Relaxed structures: R-3m KNdTe2(0001) on R3m InSe(0001)

6 cells of KNdTe2(0001) on 8 of InSe(0001), with [1-100] along [1-210]; the film is strained by +1.1% and +1.1% in the plane and −1.0% along its normal. The learned potential PET-MAD placed the film on the substrate, for up to three pairs of terminations. DFT then relaxed up to 6 Å on each side of the interface, with the rest of the substrate held and the rest of the film rigid, and the same atoms of each slab alone.

The interface (48 In, 18 K, 18 Nd, 48 Se and 36 Te atoms), relaxed in r2SCAN+rVV10:
168
Lattice="8.044 0 0 0 13.9326 0 0 0 64" pbc="T T F"
Se 0.005 0.006 7.641
Se 4.027 0.006 7.641
Se 2.016 3.489 7.641
Se 6.038 3.489 7.641
Se 0.005 6.972 7.641
Se 4.027 6.972 7.641
Se 2.016 10.455 7.641
Se 6.038 10.455 7.641
In 0.005 2.328 8.914
In 4.027 2.328 8.914
In 2.016 5.812 8.914
In 6.038 5.812 8.914
In 0.005 9.295 8.914
In 4.027 9.295 8.914
In 2.016 12.778 8.914
In 6.038 12.778 8.914
In 0 2.322 11.709
In 4.022 2.322 11.709
In 2.011 5.805 11.709
In 6.033 5.805 11.709
In 0 9.288 11.709
In 4.022 9.288 11.709
In 2.011 12.772 11.709
In 6.033 12.772 11.709
Se 0 0 12.98
Se 4.022 0 12.98
Se 2.011 3.483 12.98
Se 6.033 3.483 12.98
Se 0 6.966 12.98
Se 4.022 6.966 12.98
Se 2.011 10.45 12.98
Se 6.033 10.45 12.98
Se 0 2.322 16.084
Se 4.022 2.322 16.084
Se 2.011 5.805 16.084
Se 6.033 5.805 16.084
Se 0 9.288 16.084
Se 4.022 9.288 16.084
Se 2.011 12.772 16.084
Se 6.033 12.772 16.084
In 2.011 1.161 17.354
In 6.033 1.161 17.354
In 0 4.644 17.354
In 4.022 4.644 17.354
In 2.011 8.127 17.354
In 6.033 8.127 17.354
In 0 11.611 17.354
In 4.022 11.611 17.354
In 2.011 1.161 20.142
In 6.033 1.161 20.142
In 0 4.644 20.142
In 4.022 4.644 20.142
In 2.011 8.127 20.142
In 6.033 8.127 20.142
In 0 11.611 20.142
In 4.022 11.611 20.142
Se 0 2.322 21.412
Se 4.022 2.322 21.412
Se 2.011 5.805 21.412
Se 6.033 5.805 21.412
Se 0 9.288 21.412
Se 4.022 9.288 21.412
Se 2.011 12.772 21.412
Se 6.033 12.772 21.412
Se 2.011 1.161 24.516
Se 6.033 1.161 24.516
Se 0 4.644 24.516
Se 4.022 4.644 24.516
Se 2.011 8.127 24.516
Se 6.033 8.127 24.516
Se 0 11.611 24.516
Se 4.022 11.611 24.516
In 0 -0.001 25.793
In 4.023 0.007 25.756
In 2.008 3.484 25.783
In 6.036 3.485 25.785
In 0 6.964 25.799
In 4.022 6.967 25.764
In 2.004 10.446 25.77
In 6.04 10.445 25.772
In 4.023 0.078 28.52
In 4.024 6.99 28.541
In 1.948 10.428 28.549
In 1.974 3.49 28.577
In 6.072 3.486 28.58
In 8.041 6.933 28.608
In 6.106 10.424 28.552
In 8.041 13.893 28.599
Se 4.027 11.624 29.666
Se 4.021 4.644 29.825
Se 2.011 1.16 29.856
Se 6.031 1.161 29.862
Se 0.001 4.636 29.916
Se 2.021 8.124 29.864
Se 6.023 8.122 29.87
Se 0.005 11.597 29.914
K 3.967 2.159 32.644
K 3.964 6.789 32.655
K 3.936 11.408 32.839
Te 1.254 2.138 34.634
Te 5.327 4.462 34.646
Te 1.254 6.779 34.635
Te 5.332 9.081 34.674
Te 1.22 11.423 34.667
Te 5.326 13.767 34.661
Nd 6.664 2.143 36.389
Nd 2.6 4.458 36.372
Nd 6.667 6.771 36.394
Nd 2.591 9.093 36.386
Nd 6.649 11.427 36.407
Nd 2.592 13.755 36.382
Te 3.957 2.136 38.143
Te 7.979 4.458 38.143
Te 3.957 6.78 38.143
Te 7.979 9.102 38.143
Te 3.957 11.424 38.143
Te 7.979 13.746 38.143
K 1.275 2.136 40.414
K 5.296 4.458 40.414
K 1.275 6.78 40.414
K 5.296 9.102 40.414
K 1.275 11.424 40.414
K 5.296 13.746 40.414
Te 6.637 2.136 42.686
Te 2.615 4.458 42.686
Te 6.637 6.78 42.686
Te 2.615 9.102 42.686
Te 6.637 11.424 42.686
Te 2.615 13.746 42.686
Nd 3.957 2.136 44.432
Nd 7.979 4.458 44.432
Nd 3.957 6.781 44.432
Nd 7.979 9.103 44.432
Nd 3.957 11.425 44.432
Nd 7.979 13.747 44.432
Te 1.276 2.136 46.177
Te 5.298 4.458 46.177
Te 1.276 6.78 46.177
Te 5.298 9.102 46.177
Te 1.276 11.424 46.177
Te 5.298 13.746 46.177
K 6.637 2.136 48.448
K 2.615 4.458 48.448
K 6.637 6.78 48.448
K 2.615 9.102 48.448
K 6.637 11.424 48.448
K 2.615 13.746 48.448
Te 3.956 2.136 50.72
Te 7.978 4.458 50.72
Te 3.956 6.78 50.72
Te 7.978 9.102 50.72
Te 3.956 11.424 50.72
Te 7.978 13.746 50.72
Nd 1.254 2.132 52.519
Nd 5.321 4.455 52.504
Nd 1.254 6.776 52.519
Nd 5.321 9.099 52.504
Nd 1.254 11.421 52.519
Nd 5.321 13.744 52.504
Te 6.663 2.135 54.295
Te 2.598 4.455 54.323
Te 6.663 6.779 54.295
Te 2.598 9.099 54.323
Te 6.663 11.424 54.295
Te 2.598 13.743 54.323
K 3.982 2.13 56.233
K 3.982 6.774 56.233
K 3.982 11.419 56.233

The strained slab of R-3m KNdTe2(0001) alone (18 K, 18 Nd and 36 Te atoms), relaxed in r2SCAN+rVV10:
72
Lattice="8.044 0 0 0 13.9326 0 0 0 38.4" pbc="T T F"
K 3.937 2.129 7.526
K 3.937 6.774 7.526
K 3.938 11.418 7.526
Te 1.242 2.129 9.416
Te 5.326 4.451 9.41
Te 1.242 6.773 9.416
Te 5.326 9.095 9.411
Te 1.242 11.417 9.416
Te 5.326 13.739 9.411
Nd 6.661 2.129 11.173
Nd 2.591 4.451 11.159
Nd 6.661 6.773 11.173
Nd 2.591 9.095 11.16
Nd 6.661 11.417 11.173
Nd 2.591 13.739 11.16
Te 3.956 2.129 12.91
Te 7.978 4.451 12.91
Te 3.956 6.773 12.91
Te 7.978 9.095 12.91
Te 3.956 11.417 12.91
Te 7.978 13.739 12.91
K 1.274 2.128 15.181
K 5.296 4.451 15.181
K 1.274 6.773 15.181
K 5.296 9.095 15.181
K 1.274 11.417 15.181
K 5.296 13.739 15.181
Te 6.636 2.129 17.454
Te 2.614 4.451 17.454
Te 6.636 6.773 17.454
Te 2.614 9.095 17.454
Te 6.636 11.417 17.454
Te 2.614 13.739 17.454
Nd 3.957 2.129 19.199
Nd 7.979 4.451 19.199
Nd 3.957 6.773 19.199
Nd 7.979 9.095 19.199
Nd 3.957 11.418 19.199
Nd 7.979 13.74 19.199
Te 1.275 2.129 20.944
Te 5.297 4.451 20.944
Te 1.275 6.773 20.944
Te 5.297 9.095 20.944
Te 1.275 11.417 20.944
Te 5.297 13.739 20.944
K 6.636 2.128 23.216
K 2.614 4.451 23.216
K 6.636 6.773 23.216
K 2.614 9.095 23.216
K 6.636 11.417 23.216
K 2.614 13.739 23.216
Te 3.955 2.129 25.488
Te 7.977 4.451 25.488
Te 3.955 6.773 25.488
Te 7.977 9.095 25.488
Te 3.955 11.417 25.488
Te 7.977 13.739 25.488
Nd 1.254 2.125 27.286
Nd 5.32 4.448 27.271
Nd 1.254 6.769 27.286
Nd 5.32 9.092 27.271
Nd 1.254 11.413 27.286
Nd 5.32 13.736 27.271
Te 6.662 2.128 29.062
Te 2.597 4.448 29.09
Te 6.662 6.772 29.062
Te 2.597 9.092 29.09
Te 6.662 11.416 29.062
Te 2.597 13.736 29.09
K 3.981 2.123 31
K 3.981 6.767 31
K 3.981 11.412 31
